Relaxed point defects in Ba2Y2O5 (C2/m)

Each is one defect in a periodic cell, named by the atoms that it adds and removes. Nearby atoms may have rearranged, and its site needn't be the most stable one. Unless it was free, the lattice is the bulk crystal's, which may come from another functional.

K in place of one Y atom (Ba16KO40Y15), loosely relaxed in HSE06:
72
Lattice="3.9297 -8.5982 -5.8923 -3.9297 -8.5982 5.8923 -12.3456 0 0.0025" pbc="T T T"
Ba -3.968 -8.553 -5.663
O -4.724 -6.331 -4.256
O -4.773 -10.749 -4.247
O 1.156 -8.538 -4.216
O -7.954 -10.818 -3.619
O -2.048 -8.55 -3.556
O -7.871 -6.175 -3.604
Y -2.569 -10.77 -3.438
Y -2.563 -6.334 -3.433
K -8.743 -8.457 -3.324
Y -0.097 -8.558 -2.517
Y 0.152 -12.919 -2.429
Y -5.95 -6.35 -2.418
Y 0.196 -4.242 -2.448
O -6.56 -12.94 -2.259
Y -5.932 -10.717 -2.339
O -0.538 -10.747 -2.267
O -8.408 -10.779 -2.198
O -0.525 -6.368 -2.235
O -6.581 -4.151 -2.175
O -6.273 -8.535 -2.118
O -9.983 -13.145 -1.575
O -3.723 -10.778 -1.572
O -3.7 -6.288 -1.564
O -9.902 -4.2 -1.598
O -11.81 -8.567 -0.357
Ba -10.657 -10.863 -0.185
Ba -4.437 -8.52 -0.177
Ba -10.717 -15.079 -0.061
Ba -4.49 -12.915 -0.111
Ba -10.702 -6.277 -0.067
Ba -4.525 -4.193 -0.101
Ba -10.696 -2.099 -0.11
O -6.194 -15.01 0.023
O -0.064 -12.846 -0.034
O -6.214 -6.393 0.02
O -0.023 -4.231 0.03
Ba -7.85 -12.848 0.087
Ba -1.705 -10.764 0.139
O -6.127 -10.72 0.071
Ba -7.804 -8.62 0.071
Ba -7.868 -4.256 0.135
O -6.203 -2.088 0.066
Ba -1.689 -15.094 0.169
Ba -1.713 -6.315 0.155
Ba -1.715 -2.018 0.177
O -2.489 -12.86 1.632
O -8.664 -10.673 1.577
O -2.299 -8.543 1.557
O -8.685 -6.501 1.591
O -2.486 -4.231 1.66
O -5.774 -12.842 2.249
O -11.902 -10.672 2.171
O -5.762 -8.57 2.174
O -11.968 -6.436 2.229
O -5.822 -4.295 2.263
Y -6.4 -10.707 2.425
Y -6.439 -6.444 2.415
Y -12.591 -12.804 2.462
Y -12.568 -8.573 2.537
Y -12.656 -4.333 2.564
Y -9.853 -10.675 3.431
Y -3.711 -8.57 3.408
Y -9.853 -6.44 3.464
O -4.363 -10.716 3.583
O -4.399 -6.44 3.576
O -10.572 -8.56 3.702
O -7.646 -10.675 4.27
O -13.794 -8.635 4.303
O -7.648 -6.456 4.27
O -4.055 -8.588 5.623
Ba -8.508 -8.561 5.755

K in place of one Y atom (Ba16KO40Y15, charge -1, atomic moments summing to 0.9 μB), relaxed in HSE06:
72
Lattice="3.9297 -8.5982 -5.8923 -3.9297 -8.5982 5.8923 -12.3456 0 0.0025" pbc="T T T"
Ba -3.936 -8.599 -5.714
O 1.171 -8.598 -4.359
O -4.692 -10.769 -4.286
O -4.691 -6.426 -4.285
O -7.815 -10.958 -3.676
O -7.814 -6.24 -3.676
O -1.94 -8.599 -3.609
Y -2.498 -10.771 -3.449
K -8.693 -8.598 -3.356
Y -2.498 -6.427 -3.448
Y 0.213 -12.901 -2.451
Y -5.922 -10.773 -2.456
Y 0.111 -8.598 -2.512
Y -5.923 -6.425 -2.456
Y 0.214 -4.297 -2.451
O -0.471 -10.755 -2.254
O -0.471 -6.442 -2.253
O -6.54 -12.968 -2.196
O -6.541 -4.23 -2.195
O -6.27 -8.598 -2.113
O -9.855 -12.919 -1.602
O -3.673 -10.819 -1.6
O -3.673 -6.381 -1.6
O -9.856 -4.282 -1.602
O -10.302 -8.599 -1.27
Ba -4.464 -8.599 -0.184
Ba -10.678 -15.054 -0.135
Ba -4.474 -12.939 -0.135
O -0.035 -12.897 -0.062
Ba -10.664 -10.858 -0.096
Ba -10.665 -6.341 -0.096
Ba -4.474 -4.259 -0.134
O -0.035 -4.301 -0.06
Ba -10.678 -2.144 -0.135
O -6.165 -15.055 0.009
O -6.173 -10.773 0.022
O -12.3 -8.599 -0.029
O -6.173 -6.424 0.022
O -6.165 -2.143 0.01
Ba -7.826 -12.911 0.124
Ba -1.698 -10.812 0.135
Ba -7.842 -8.599 0.074
Ba -1.699 -6.385 0.136
Ba -7.826 -4.286 0.125
Ba -1.652 -15.147 0.162
Ba -1.653 -2.05 0.163
O -2.456 -12.928 1.629
O -8.64 -10.723 1.605
O -2.332 -8.597 1.563
O -8.64 -6.473 1.605
O -2.456 -4.268 1.629
O -5.751 -12.899 2.243
O -11.901 -10.736 2.243
O -5.752 -8.599 2.2
O -11.902 -6.462 2.244
O -5.751 -4.299 2.244
Y -6.389 -10.746 2.414
Y -6.388 -6.452 2.413
Y -12.566 -12.877 2.453
Y -12.551 -8.599 2.496
Y -12.566 -4.32 2.453
Y -3.693 -8.599 3.392
O -4.332 -10.758 3.547
Y -9.838 -10.733 3.454
Y -9.838 -6.464 3.454
O -4.332 -6.44 3.546
O -10.535 -8.599 3.655
O -7.605 -10.743 4.262
O -13.764 -8.6 4.286
O -7.604 -6.458 4.262
O -4.009 -8.599 5.585
Ba -8.486 -8.599 5.712

K in place of one Y atom (Ba16KO40Y15, charge -2), loosely relaxed in HSE06:
72
Lattice="3.9297 -8.5982 -5.8923 -3.9297 -8.5982 5.8923 -12.3456 0 0.0025" pbc="T T T"
Ba -3.951 -8.599 -5.738
O 1.177 -8.598 -4.362
O -4.681 -10.774 -4.301
O -4.681 -6.421 -4.302
O -7.788 -10.977 -3.702
O -7.788 -6.221 -3.703
O -1.921 -8.599 -3.604
Y -2.481 -10.753 -3.452
Y -2.481 -6.445 -3.452
K -8.624 -8.599 -3.439
Y -5.91 -10.775 -2.478
Y -5.91 -6.423 -2.478
Y 0.214 -12.884 -2.427
Y 0.22 -8.599 -2.436
Y 0.214 -4.313 -2.428
O -0.447 -10.745 -2.254
O -0.447 -6.452 -2.254
O -6.534 -12.964 -2.186
O -6.535 -4.234 -2.186
O -6.236 -8.598 -2.148
O -9.862 -12.898 -1.599
O -3.678 -10.816 -1.614
O -3.678 -6.385 -1.615
O -9.862 -4.305 -1.598
O -10.095 -8.601 -1.382
Ba -4.483 -8.6 -0.169
Ba -10.678 -15.046 -0.147
Ba -4.467 -12.929 -0.124
O -0.046 -12.873 -0.054
Ba -10.68 -10.733 -0.109
Ba -10.681 -6.467 -0.109
Ba -4.467 -4.27 -0.124
O -0.045 -4.326 -0.053
Ba -10.678 -2.154 -0.148
O -6.167 -15.055 0.01
O -6.165 -10.775 0.025
Ba -7.845 -8.599 0.01
O -6.164 -6.422 0.026
O -6.167 -2.144 0.01
Ba -7.845 -12.891 0.119
Ba -1.707 -10.75 0.132
O -0.131 -8.599 0.067
Ba -1.707 -6.447 0.132
Ba -7.845 -4.306 0.119
Ba -1.659 -15.146 0.189
Ba -1.659 -2.052 0.19
O -2.464 -12.921 1.644
O -8.644 -10.72 1.612
O -2.469 -8.596 1.627
O -8.644 -6.475 1.611
O -2.464 -4.274 1.644
O -5.756 -12.904 2.247
O -5.778 -8.599 2.229
O -5.756 -4.294 2.247
O -11.912 -10.74 2.272
O -11.913 -6.459 2.273
Y -12.571 -12.874 2.441
Y -6.406 -10.749 2.426
Y -12.6 -8.6 2.438
Y -6.406 -6.45 2.426
Y -12.571 -4.325 2.44
Y -3.743 -8.599 3.416
Y -9.851 -10.731 3.459
Y -9.851 -6.467 3.458
O -4.363 -10.773 3.581
O -10.544 -8.599 3.645
O -4.363 -6.425 3.581
O -7.61 -10.749 4.277
O -13.779 -8.601 4.294
O -7.61 -6.451 4.277
O -4.022 -8.599 5.607
Ba -8.485 -8.599 5.75
